Relaxed surfaces of Cu2HgGeTe4 (I-42m)

Miller indices refer to the conventional cell with roughly a = 6.1 Å, c = 11.9 Å. A slab's termination, or an adsorbate's site, needn't be the most stable one. Unless it was free, the lattice is the bulk crystal's, which may come from another functional.

A (112) slab (6 Cu, 3 Ge, 3 Hg and 12 Te atoms), relaxed in r2SCAN+rVV10 with the first 8 atoms held:
24
Lattice="7.3822 0 0 0 8.7076 0 0 0 22.2652" pbc="T T F"
Te 0.914 2.299 10.646
Te 0.914 6.408 10.646
Te 4.935 0 10.735
Te 4.791 4.354 10.933
Hg 2.247 0 11.619
Cu 5.938 2.177 11.619
Ge 2.247 4.354 11.619
Cu 5.938 6.531 11.619
Te 3.541 2.042 7.116
Te 3.541 6.666 7.116
Te 0.243 4.354 7.175
Te 7.365 0 7.321
Hg 4.981 4.354 7.988
Ge 4.849 0 8.101
Cu 1.159 2.16 8.092
Cu 1.159 6.548 8.092
Te 5.733 1.906 14.177
Te 5.733 6.802 14.177
Te 2.29 4.354 14.301
Te 1.979 0 14.5
Cu 3.289 2.093 14.548
Hg 6.878 4.354 14.536
Cu 3.289 6.615 14.548
Ge 6.937 0 15.703

A (101) slab (12 Cu, 6 Ge, 6 Hg and 24 Te atoms), relaxed in r2SCAN+rVV10 with the first 22 atoms held:
48
Lattice="7.3822 0 0 -2.2467 11.1925 0 0 0 30.6725" pbc="T T F"
Te 0.121 1.733 11.913
Te 2.689 7.33 11.913
Hg 4.814 1.178 12.601
Hg 0 6.774 12.601
Te 3.482 3.579 13.288
Te -1.333 9.175 13.288
Cu 1.123 2.872 13.969
Cu 3.691 8.468 13.969
Te -0.024 4.996 14.803
Te 2.544 10.593 14.803
Ge 4.814 4.565 15.336
Ge 0 10.162 15.336
Te 0.914 1.179 15.87
Te 3.482 6.775 15.87
Cu 5.938 0.663 16.704
Cu 1.123 6.259 16.704
Te 4.935 2.912 17.384
Te 0.121 8.508 17.384
Hg 2.247 2.356 18.072
Hg 4.814 7.953 18.072
Te 0.914 4.757 18.759
Te 3.482 10.353 18.759
Te 1.486 7.986 7.694
Te 6.067 2.748 7.795
Hg 6.95 0.305 8.219
Cu -0.485 7.303 8.983
Cu 3.995 2.06 9.094
Te 2.482 4.049 9.093
Te 5.141 9.161 9.361
Ge 2.491 8.911 9.818
Ge 0.115 3.479 9.934
Te 3.476 0.005 10.401
Te 5.992 5.56 10.487
Cu 3.553 5.038 11.176
Cu -1.169 10.656 11.186
Cu 5.965 3.979 19.502
Cu 1.141 9.591 19.461
Te 4.724 6.15 20.244
Te 2.315 0.573 20.272
Ge 7.093 0.367 20.714
Ge 2.21 5.554 20.881
Te 0.734 7.777 21.274
Cu 3.452 2.356 21.604
Te 5.93 2.508 21.576
Cu 5.581 7.95 21.723
Hg 2.746 9.02 22.432
Te 2.237 4.112 22.917
Te 5.104 10.066 22.966

A (102) slab (10 Cu, 5 Ge, 5 Hg and 20 Te atoms), relaxed in r2SCAN+rVV10:
40
Lattice="6.1572 0 0 0 17.1409 0 0 0 23.1759" pbc="T T F"
Te 1.324 4.354 6.942
Te 1.675 8.401 7.088
Te 1.452 16.739 7.235
Te 1.568 12.648 7.271
Hg 2.62 2.13 7.76
Cu 2.645 6.243 7.869
Ge 2.782 10.533 7.914
Cu 2.751 14.733 7.984
Cu 0.271 4.011 9.238
Te 4.833 14.595 9.321
Te 4.622 5.879 9.366
Ge 0.052 16.838 9.413
Te 4.863 1.956 9.496
Hg 0.107 8.131 9.501
Cu 0.202 12.545 9.454
Te 4.682 10.582 9.623
Cu 3.222 1.842 11.44
Te 1.725 3.915 11.374
Ge 3.214 6.082 11.588
Te 1.574 12.298 11.6
Hg 3.135 14.653 11.588
Te 1.574 17.008 11.575
Cu 3.222 10.322 11.736
Te 1.725 8.249 11.802
Te 4.682 1.582 13.553
Hg 0.107 4.033 13.675
Te 4.863 10.209 13.68
Cu 0.202 16.761 13.722
Te 4.622 6.286 13.81
Ge 0.052 12.467 13.763
Cu 0.271 8.153 13.938
Te 4.833 14.711 13.855
Cu 2.751 14.572 15.191
Ge 2.782 1.632 15.262
Cu 2.645 5.921 15.307
Hg 2.62 10.035 15.416
Te 1.452 12.567 15.941
Te 1.568 16.657 15.905
Te 1.675 3.763 16.088
Te 1.324 7.81 16.234

A (110) slab (6 Cu, 3 Ge, 3 Hg and 12 Te atoms), relaxed in r2SCAN+rVV10 with the first 8 atoms held:
24
Lattice="7.3822 0 0 -2.2467 7.032 0 0 0 25.2671" pbc="T T F"
Te 3.9 2.543 11.484
Cu 3.691 0 11.606
Cu -1.123 3.516 11.606
Te -0.914 6.059 11.729
Ge 0 0 13.783
Te -0.121 2.632 13.783
Hg 2.568 3.516 13.783
Te 2.591 6.346 13.783
Te -0.806 5.98 6.849
Te 3.789 2.624 7.305
Cu 3.348 0.2 7.81
Cu 5.964 3.782 7.81
Hg -1.991 6.845 9.15
Ge 2.571 3.514 9.401
Te 0.063 2.693 9.504
Te 2.59 6.152 9.504
Te -0.923 6.066 15.85
Cu 3.699 0.039 15.971
Cu 6.224 3.497 15.971
Te 3.826 2.597 16.103
Hg 6.905 0.349 17.639
Te 0.002 2.997 18.197
Te 2.282 6.118 18.197
Ge 2.648 3.457 18.376

A (215) slab (12 Cu, 6 Ge, 6 Hg and 24 Te atoms), relaxed in r2SCAN+rVV10 with the first 19 atoms held:
48
Lattice="11.4158 0 0 -3.1134 10.983 0 0 0 25.1044" pbc="T T F"
Te 4.089 2.901 10.735
Ge 1.66 3.923 10.764
Te 3.336 10.568 10.894
Cu 4.047 0.392 11.215
Te 5.937 6.779 11.484
Te 8.017 3.287 11.744
Hg 3.321 7.845 11.665
Cu 5.708 4.315 12.116
Te 7.41 10.746 12.538
Ge 8.095 0.785 12.566
Te -1.645 7.43 12.697
Cu 7.368 8.237 13.017
Te 0.955 3.641 13.287
Te 3.035 0.149 13.547
Hg 9.755 4.707 13.468
Cu 0.726 1.177 13.918
Te 2.429 7.608 14.341
Ge 0 8.63 14.369
Te 4.789 4.292 14.499
Te 5.007 6.018 7.332
Te 2.067 9.416 7.613
Te 7.756 2.025 7.683
Te 6.503 9.574 8
Cu 3.035 7.212 8.257
Hg 5.604 3.478 8.393
Cu 4.178 10.591 8.48
Te 9.069 6.096 8.827
Te 0.076 2.847 8.991
Ge 6.692 7.139 8.982
Cu 9.006 3.551 9.346
Te -0.126 9.895 9.402
Hg 10.856 0.283 9.787
Te 1.469 6.426 10.042
Cu -0.824 7.606 10.265
Hg 4.899 1.595 14.967
Cu 2.358 5.009 14.991
Te 7.439 0.538 15.2
Cu 4.234 9.05 15.188
Te 6.398 7.867 15.379
Cu 9.083 2.217 15.987
Te 8.764 4.651 16.14
Te -0.075 1.296 16.429
Hg 8.387 9.505 16.351
Ge 2.258 2.72 16.543
Ge 6.182 5.417 16.594
Cu -0.667 5.995 16.836
Te -0.509 8.499 16.919
Te 1.574 5.034 17.438

A (111) slab (12 Cu, 6 Ge, 6 Hg and 24 Te atoms), relaxed in r2SCAN+rVV10 with the first 19 atoms held:
48
Lattice="8.7076 0 0 -4.3538 12.6934 0 0 0 26.0782" pbc="T T F"
Ge 0 5.6 10.769
Hg 4.354 5.6 10.769
Te 4.354 0.845 11.22
Te 0 0.761 11.45
Cu 2.177 2.053 11.791
Cu 6.531 2.053 11.791
Te -2.299 9.65 12.248
Te 2.299 9.65 12.248
Hg 0 11.2 12.814
Ge 4.354 11.2 12.814
Te 0 6.445 13.265
Te 4.354 6.361 13.495
Cu -2.177 7.653 13.836
Cu 2.177 7.653 13.836
Te 2.299 2.557 14.293
Te 6.408 2.557 14.293
Hg 0 4.107 14.858
Ge 4.354 4.107 14.858
Te 4.354 12.045 15.309
Te 0 2.316 7.011
Te 4.354 2.004 7.281
Cu 2.145 2.834 8.079
Cu 6.563 2.834 8.079
Te -2.054 11.065 8.172
Te 2.054 11.065 8.172
Hg 0 0.016 8.582
Ge 0 12.553 8.761
Te 4.354 7.895 9.218
Te 0 7.749 9.306
Cu -2.166 9.059 9.763
Cu 2.166 9.059 9.763
Te 2.077 4.042 10.254
Te 6.631 4.042 10.254
Te 0 11.827 15.552
Cu 2.22 0.53 15.883
Cu 6.488 0.53 15.883
Te -1.927 8.164 16.347
Te 1.927 8.164 16.347
Hg 4.354 9.448 16.333
Cu 2.112 5.873 17.32
Cu 6.596 5.873 17.32
Te 4.354 4.756 17.419
Ge 0 9.828 17.381
Te 0 4.609 17.655
Hg 4.354 2.013 18.293
Te 1.918 0.758 18.414
Te 6.79 0.758 18.414
Ge 0 2.434 19.293

A (323) slab (14 Cu, 7 Ge, 7 Hg and 28 Te atoms), relaxed in r2SCAN+rVV10 with the first 22 atoms held:
56
Lattice="11.4158 0 0 -4.5662 12.6185 0 0 0 25.132" pbc="T T F"
Ge 9.755 0.901 10.549
Cu 5.708 2.253 10.941
Te 6.627 4.637 10.919
Te 2.553 6.281 11.097
Hg 1.66 3.605 11.334
Te -1.375 7.29 11.483
Cu 9.029 4.957 11.726
Te 5.687 8.833 11.837
Ge 4.981 6.309 12.118
Cu 0.934 7.661 12.51
Te 1.853 10.045 12.488
Te -2.221 11.689 12.666
Hg -3.113 9.013 12.903
Te 9.833 0.079 13.052
Cu 4.255 10.365 13.295
Te 5.479 1.622 13.406
Ge 0.208 11.717 13.687
Cu 0.726 0.451 14.079
Te 1.645 2.834 14.057
Te 8.987 4.478 14.235
Hg 8.095 1.803 14.472
Te 5.06 5.487 14.621
Te 4.133 5.268 6.986
Te 0.253 6.851 7.54
Te 7.684 8.303 7.882
Ge 2.443 3.615 8.002
Te 3.707 9.071 8.255
Cu 0.357 4.573 8.48
Hg 6.334 6.014 8.501
Cu 2.651 6.734 8.551
Te -0.687 10.739 8.727
Ge -1.36 8.255 9.034
Te 6.798 11.962 9.226
Cu 5.953 9.542 9.376
Te 7.362 0.909 9.513
Hg 2.043 10.758 9.632
Te 3.422 1.955 9.836
Cu -2.239 12.2 10.132
Te -0.989 3.453 10.273
Cu 3.98 3.098 15.008
Te 0.704 7.063 15
Cu 7.412 6.184 15.104
Ge 0.028 4.5 15.253
Hg 3.392 7.54 15.496
Te 8.217 8.439 15.721
Cu -0.763 8.886 15.913
Te 4.356 10.059 15.855
Te 0.382 11.094 16.284
Te -4.082 12.363 16.537
Cu 2.791 11.855 16.613
Hg 3.154 0.487 16.935
Te 8.026 1.519 17.279
Cu 10.509 1.688 17.29
Ge 6.625 9.903 17.37
Te 3.345 3.138 17.553
Te 0.491 3.697 17.752

A (213) slab (10 Cu, 5 Ge, 5 Hg and 20 Te atoms), relaxed in r2SCAN+rVV10 with the first 14 atoms held:
40
Lattice="7.3822 0 0 2.5678 13.5264 0 0 0 25.3533" pbc="T T F"
Ge 4.814 7.494 10.867
Te 7.503 11.928 11.145
Cu 8.506 9.596 11.433
Te 0.914 0.645 11.657
Hg 4.814 11.699 11.999
Te 4.791 2.555 12.468
Cu 5.938 0.274 12.565
Te 0.914 4.613 12.725
Ge 2.247 2.376 13.131
Te 4.935 6.81 13.409
Cu 5.938 4.478 13.696
Te 8.296 9.054 13.92
Hg 2.247 6.58 14.262
Te 4.791 10.963 14.732
Te 6.147 11.307 7.041
Te 2.537 13.072 7.768
Te 3.53 1.536 8.243
Hg 7.009 9.224 8.4
Cu 4.049 11.209 8.463
Te 7.645 3.614 8.61
Ge 7.485 12.932 8.687
Cu 1.168 1.307 9.19
Te 3.605 5.816 9.315
Hg 5.14 3.4 9.696
Cu 1.346 5.166 10.263
Te 7.456 7.476 10.337
Te 3.481 9.768 10.418
Cu 5.965 8.632 14.896
Te 8.369 13.02 15.006
Cu 5.917 13.041 15.404
Ge 2.247 10.72 15.486
Te 2.405 1.788 15.748
Hg 6.994 1.773 15.995
Te 5.867 4.233 16.251
Cu 3.416 3.935 16.511
Te 2.21 6.012 17.056
Te 5.961 8.104 17.374
Cu 3.462 8.147 17.544
Te 1.988 10.094 17.921
Ge 7.056 5.807 18.166

A (111) slab (12 Cu, 6 Ge, 6 Hg and 24 Te atoms), relaxed in r2SCAN+rVV10 with the first 20 atoms held:
48
Lattice="8.7076 0 0 -4.3538 12.6934 0 0 0 26.0726" pbc="T T F"
Cu 2.177 2.053 10.763
Cu 6.531 2.053 10.763
Te -2.299 9.65 11.22
Te 2.299 9.65 11.22
Hg 0 11.2 11.786
Ge 4.354 11.2 11.786
Te 0 6.445 12.237
Te 4.354 6.361 12.467
Cu -2.177 7.653 12.808
Cu 2.177 7.653 12.808
Te 2.299 2.557 13.265
Te 6.408 2.557 13.265
Hg 0 4.107 13.831
Ge 4.354 4.107 13.831
Te 4.354 12.045 14.281
Te 0 11.961 14.512
Cu 2.177 0.56 14.853
Cu 6.531 0.56 14.853
Te -2.054 8.157 15.309
Te 2.054 8.157 15.309
Te -1.987 10.926 7.097
Te 1.987 10.926 7.097
Ge 0 12.495 7.725
Te 4.354 7.901 7.924
Hg 4.354 11.954 8.086
Te 0 7.674 8.263
Cu -2.187 8.935 8.762
Cu 2.187 8.935 8.762
Te 2.045 4.041 9.147
Te 6.663 4.041 9.147
Hg 4.354 5.678 9.606
Ge 0 5.544 9.759
Te 4.354 0.816 10.157
Te 0 0.773 10.435
Ge 0 9.69 15.913
Hg 4.354 9.765 16.112
Te 4.354 4.901 16.388
Cu 2.069 5.917 16.364
Cu 6.638 5.917 16.364
Te 0 4.601 16.669
Te 1.931 1.008 17.375
Te 6.776 1.008 17.375
Hg 4.354 2.267 17.372
Cu -2.233 11.385 18.308
Cu 2.233 11.385 18.308
Te 0 10.257 18.427
Ge 0 2.574 18.507
Te 4.354 10.232 18.833

A (001) slab (6 Cu, 3 Ge, 3 Hg and 12 Te atoms), relaxed in r2SCAN+rVV10:
24
Lattice="6.1572 0 0 0 6.1572 0 0 0 32.145" pbc="T T F"
Te 4.328 1.516 8.449
Cu 0 3.079 8.38
Te 1.829 4.641 8.449
Hg 0 0 10.044
Ge 3.079 3.079 10.154
Te 1.6 1.622 11.772
Te 4.557 4.535 11.772
Cu 3.079 0 13.079
Cu 0 3.079 13.114
Te 4.701 1.449 14.428
Te 1.457 4.709 14.428
Ge 0 0 16.072
Hg 3.079 3.079 16.072
Te 1.457 1.449 17.717
Te 4.701 4.709 17.717
Cu 0 3.079 19.031
Cu 3.079 0 19.066
Te 4.557 1.622 20.373
Te 1.6 4.535 20.373
Ge 3.079 3.079 21.991
Hg 0 0 22.101
Te 1.829 1.516 23.696
Te 4.328 4.641 23.696
Cu 0 3.079 23.765

A (215) slab (12 Cu, 6 Ge, 6 Hg and 24 Te atoms), relaxed in r2SCAN+rVV10 with the first 19 atoms held:
48
Lattice="11.4158 0 0 -3.1134 10.983 0 0 0 24.6538" pbc="T T F"
Cu -0.726 7.453 10.313
Te 4.089 2.901 10.735
Ge 1.66 3.923 10.764
Te 3.336 10.568 10.894
Cu 4.047 0.392 11.215
Te 5.937 6.779 11.484
Te 8.017 3.287 11.744
Hg 3.321 7.845 11.665
Cu 5.708 4.315 12.116
Te 7.41 10.746 12.538
Ge 8.095 0.785 12.566
Te -1.645 7.43 12.697
Cu 7.368 8.237 13.017
Te 0.955 3.641 13.287
Te 3.035 0.149 13.547
Hg 9.755 4.707 13.468
Cu 0.726 1.177 13.918
Te 2.429 7.608 14.341
Ge 0 8.63 14.369
Te 2.709 9.279 7.106
Te 5.186 5.94 7.309
Te 7.88 2.042 7.681
Ge 4.295 0.157 8.089
Te 6.662 9.606 8.1
Cu 3.149 7.057 8.175
Hg 5.663 3.402 8.411
Cu 4.356 10.65 8.513
Te 9.129 6.079 8.824
Te 0.083 2.836 8.999
Ge 6.768 7.152 9.002
Cu 9.052 3.564 9.384
Te -0.557 9.915 9.672
Hg 11.355 0.17 9.824
Te 1.565 6.445 9.97
Te 4.795 4.591 14.547
Hg 4.9 1.867 14.711
Cu 2.261 5.075 14.973
Te 7.359 0.595 15.146
Cu 4.233 9.088 15.145
Te 6.474 8.064 15.416
Cu 9.056 2.192 15.973
Te 8.696 4.643 16.116
Te -0.009 1.568 16.367
Hg 8.529 9.693 16.471
Ge 6.232 5.617 16.655
Cu -0.549 5.793 16.747
Te -0.47 8.319 16.92
Te 1.302 4.215 17.146

A (101) slab (12 Cu, 6 Ge, 6 Hg and 24 Te atoms), relaxed in r2SCAN+rVV10:
48
Lattice="6.1572 0 0 0 13.4193 0 0 0 30.6725" pbc="T T F"
Te 1.347 4.68 7.703
Te 4.268 11.143 7.83
Hg 6.079 13.006 8.318
Cu 2.918 3.364 9.01
Te 4.537 7.263 9.102
Cu 5.69 9.476 9.101
Te 1.969 0.948 9.317
Ge 0.067 5.412 9.771
Ge 3.014 11.971 10.034
Te 1.592 9.768 10.446
Te 4.871 3.244 10.506
Cu 3.166 7.852 11.149
Cu 0.156 1.215 11.169
Te 1.443 6.128 11.907
Te 4.673 12.803 11.921
Hg 3.084 3.956 12.571
Hg 0.037 10.522 12.698
Te 1.528 1.677 13.306
Te 4.525 8.355 13.272
Cu 0 6.524 13.966
Cu 3.191 13.265 13.963
Te 4.714 4.6 14.815
Te 1.726 11.327 14.789
Ge 0.039 2.489 15.33
Ge 3.117 9.164 15.342
Te 4.804 0.326 15.884
Te 1.635 7.054 15.858
Cu 3.078 5.13 16.706
Cu 0.113 11.808 16.71
Te 1.446 3.298 17.401
Te 4.607 9.976 17.366
Hg 3.116 1.132 17.974
Hg 0.006 7.698 18.102
Te 4.522 5.525 18.765
Te 1.595 12.27 18.751
Cu 0.087 3.802 19.524
Cu 3.235 10.439 19.504
Te 4.67 1.885 20.226
Te 1.793 8.41 20.166
Ge 6.093 13.101 20.639
Ge 3.145 6.241 20.901
Te 5.048 10.705 21.356
Cu 2.611 2.177 21.572
Te 1.459 4.391 21.571
Cu 5.997 8.29 21.663
Hg 3.001 12.066 22.355
Te 1.189 0.511 22.842
Te 4.425 6.973 22.97

A (323) slab (14 Cu, 7 Ge, 7 Hg and 28 Te atoms), relaxed in r2SCAN+rVV10 with the first 23 atoms held:
56
Lattice="11.4158 0 0 -4.5662 12.6185 0 0 0 25.658" pbc="T T F"
Hg 0.208 7.211 10.683
Te -2.828 10.895 10.832
Cu 7.576 8.563 11.075
Te 4.234 12.438 11.186
Ge 3.529 9.915 11.467
Te 4.966 1.031 11.837
Cu -0.519 11.267 11.86
Te 0.892 2.675 12.015
Hg 0 0 12.252
Te 8.381 3.685 12.401
Cu 7.368 1.352 12.644
Te 4.026 5.227 12.755
Ge 3.321 2.704 13.036
Cu -0.726 4.056 13.429
Te 0.192 6.439 13.406
Te 7.534 8.083 13.584
Hg 6.642 5.408 13.821
Te 3.607 9.093 13.97
Cu 2.595 6.76 14.213
Te -0.748 10.635 14.324
Ge -1.453 8.112 14.606
Cu 5.916 9.464 14.998
Te 6.834 11.847 14.975
Te -1.159 10.506 6.964
Te 6.141 11.453 7.526
Te 6.962 0.336 7.671
Cu -1.843 8.421 7.99
Te 2.34 1.759 8.052
Cu 0.893 11.143 8.299
Ge -2.908 11.874 8.37
Te 10.005 2.941 8.563
Cu 9.294 0.493 8.769
Te 5.822 4.545 8.848
Hg 5.003 1.797 8.977
Te 1.919 5.618 9.164
Cu 0.941 3.297 9.532
Ge 8.217 4.345 9.843
Te -2.448 6.909 9.786
Te 5.148 8.338 10.141
Cu 4.19 5.939 10.28
Te 1.078 9.891 10.467
Hg 1.927 11.086 14.889
Te 7.509 0.973 15.206
Cu -2.209 12.408 15.262
Te 3.409 2.004 15.625
Te -1.045 3.354 15.893
Cu 5.811 2.614 16.006
Hg 1.583 4.025 16.365
Ge 9.844 0.768 16.638
Te 6.503 4.916 16.635
Cu 8.98 5.289 16.742
Te 2.437 6.565 16.775
Te -1.263 7.486 17.176
Hg 7.716 8.51 17.396
Te 5.156 9.067 17.504
Ge 4.734 6.418 18.142

A (211) slab (16 Cu, 8 Ge, 8 Hg and 32 Te atoms), relaxed in r2SCAN+rVV10 with the first 22 atoms held:
64
Lattice="11.4158 0 0 0.4152 14.7586 0 0 0 24.9919" pbc="T T F"
Te 6.627 3.618 10.968
Te 6.834 10.997 10.968
Hg 1.66 2.522 11.154
Hg 1.868 9.901 11.154
Te 2.553 5.187 11.492
Te 2.76 12.566 11.492
Cu 9.029 3.76 11.825
Cu 9.236 11.139 11.825
Te 10.041 6.091 12.083
Te 10.249 13.47 12.083
Ge 4.981 4.997 12.496
Ge 5.189 12.377 12.496
Te 5.479 0.143 12.758
Te 5.687 7.523 12.758
Cu 0.934 6.235 13.167
Cu 1.142 13.614 13.167
Te 1.645 1.189 13.651
Te 1.853 8.569 13.651
Hg 8.095 0.093 13.837
Hg 8.302 7.473 13.837
Te 8.987 2.758 14.175
Te 9.195 10.137 14.175
Te 4.204 12.285 7.181
Te 3.78 4.211 7.716
Ge 2.557 10.371 7.868
Te 0.235 6.345 8.005
Te 11.731 13.679 7.979
Cu 0.455 11.241 8.494
Cu 10.967 4.12 8.627
Te 7.279 0.356 8.749
Te 7.55 7.641 8.689
Hg 6.032 5.358 8.774
Hg 6.351 12.722 8.84
Cu 2.511 12.933 9
Te 3.447 1.733 9.063
Cu 2.572 6.066 9.095
Te 3.638 8.471 9.343
Ge 9.966 7.308 9.745
Ge 10.077 14.641 9.752
Te 10.577 9.864 10.11
Te 10.405 2.388 10.208
Cu 5.958 8.647 10.428
Cu 5.561 1.348 10.459
Cu 3.956 1.129 14.666
Cu 4.312 8.664 14.668
Te 4.928 3.583 14.752
Te 5.339 11.134 14.816
Ge 11.449 2.601 15.148
Ge 11.607 9.895 15.231
Cu 7.276 4.17 15.296
Cu 7.754 11.792 15.385
Te 0.884 12.418 15.412
Te 0.571 5.169 15.516
Hg 3.613 12.995 15.911
Hg 3.326 5.471 16.004
Te 7.947 6.226 16.481
Cu 10.349 6.879 16.471
Te 8.337 13.936 16.484
Cu 10.826 14.121 16.537
Ge 6.491 8.483 16.588
Te 3.306 0.655 17.142
Te 4.007 7.874 17.116
Te 0.425 1.205 17.392
Te 11.541 8.789 17.482

A (321) slab (14 Cu, 7 Ge, 7 Hg and 28 Te atoms), relaxed in r2SCAN+rVV10 with the first 21 atoms held:
56
Lattice="7.3822 0 0 1.9256 18.1112 0 0 0 25.7856" pbc="T T F"
Te 1.805 14.51 10.723
Cu 5.938 6.303 10.934
Te 3.579 7.218 11.286
Ge 1.926 17.065 11.356
Te 6.764 17.73 11.521
Cu 3.37 9.715 11.779
Te 8.394 10.689 11.894
Hg 4.814 2.366 12.201
Te 2.126 3.224 12.414
Cu 8.185 13.128 12.624
Ge 2.247 5.779 13.047
Te 5.826 14.043 12.977
Te 7.085 6.445 13.211
Cu 5.617 16.541 13.469
Te 3.258 17.515 13.584
Hg 7.061 9.192 13.892
Te 4.372 10.05 14.104
Cu 1.123 1.843 14.314
Te 6.147 2.758 14.667
Ge 4.493 12.605 14.737
Te 1.949 13.271 14.902
Te 4.374 1.118 7.113
Ge 4.743 3.783 7.699
Te 8.006 11.712 7.721
Te 2.086 4.032 8.024
Hg 6.738 0.601 8.114
Te 5.661 15.312 8.104
Cu 2.867 11.221 8.475
Cu 7.617 13.978 8.841
Te 6.749 7.738 8.944
Cu 5.828 17.641 9.122
Hg 1.78 6.436 9.279
Ge 7.07 10.237 9.648
Te 1.474 0.425 9.705
Cu 1.031 2.962 10.096
Te 5.986 3.845 10.141
Te 4.641 11.112 10.106
Hg 4.698 14.079 10.334
Cu 6.014 5.243 15.241
Te 3.608 6.222 15.272
Te 6.785 16.878 15.715
Hg 2.177 16.014 15.844
Cu 3.498 8.657 16.066
Cu 7.772 11.889 16.282
Te 1.073 9.494 16.403
Ge 4.898 1.305 16.479
Te 2.314 1.948 16.604
Hg 1.806 4.696 16.715
Te 5.635 12.933 17.033
Cu 5.268 15.431 17.075
Ge 6.621 7.99 17.499
Te 6.734 5.397 17.734
Cu 0.709 0.576 17.983
Te 3.326 16.337 18.309
Te 4.571 9.042 18.35
Te 6.104 1.899 18.642

A (321) slab (14 Cu, 7 Ge, 7 Hg and 28 Te atoms), relaxed in r2SCAN+rVV10 with the first 23 atoms held:
56
Lattice="7.3822 0 0 1.9256 18.1112 0 0 0 27.361" pbc="T T F"
Cu 1.123 2.89 11.356
Te 6.147 3.864 11.471
Hg 4.493 13.652 11.779
Te 1.805 14.51 11.991
Cu 5.938 6.303 12.201
Te 3.579 7.218 12.554
Ge 1.926 17.065 12.624
Te 6.764 17.73 12.789
Cu 3.37 9.715 13.047
Te 8.394 10.689 13.162
Hg 4.814 2.366 13.469
Te 2.126 3.224 13.682
Cu 8.185 13.128 13.892
Te 5.826 14.043 14.245
Ge 2.247 5.779 14.314
Te 7.085 6.445 14.479
Cu 5.617 16.541 14.737
Te 3.258 17.515 14.852
Hg 7.061 9.192 15.16
Te 4.372 10.05 15.372
Cu 1.123 1.843 15.582
Te 6.147 2.758 15.935
Ge 4.493 12.605 16.005
Te 5.811 4.819 7.284
Te 3.648 8.537 7.828
Cu 0.673 4.327 8.031
Cu 5.517 7.041 8.474
Te 4.947 0.794 8.718
Te 8.197 11.695 9.104
Ge 4.905 3.28 9.192
Cu 2.977 10.442 9.258
Te 2.451 4.189 9.652
Hg 2.529 7.057 9.831
Te 5.579 15.249 9.763
Cu 7.59 13.915 10.158
Te 7.083 7.64 10.345
Cu 5.56 17.725 10.527
Te 1.184 0.381 10.765
Ge 7.075 10.218 10.909
Te 4.533 10.915 11.165
Te 1.931 13.259 16.22
Cu 5.973 5.246 16.444
Hg 8.825 16.052 16.35
Te 3.599 6.213 16.534
Te 6.406 16.941 17.169
Cu 3.422 8.666 17.34
Cu 7.76 11.778 17.594
Te 8.32 9.352 17.697
Ge 4.95 1.384 17.949
Te 2.302 1.78 17.866
Hg 1.876 4.486 17.951
Te 5.731 13.143 18.274
Te 6.833 5.402 18.837
Hg 4.905 10.755 19.081
Te 4.472 8.254 19.71
Ge 7.207 7.884 19.757
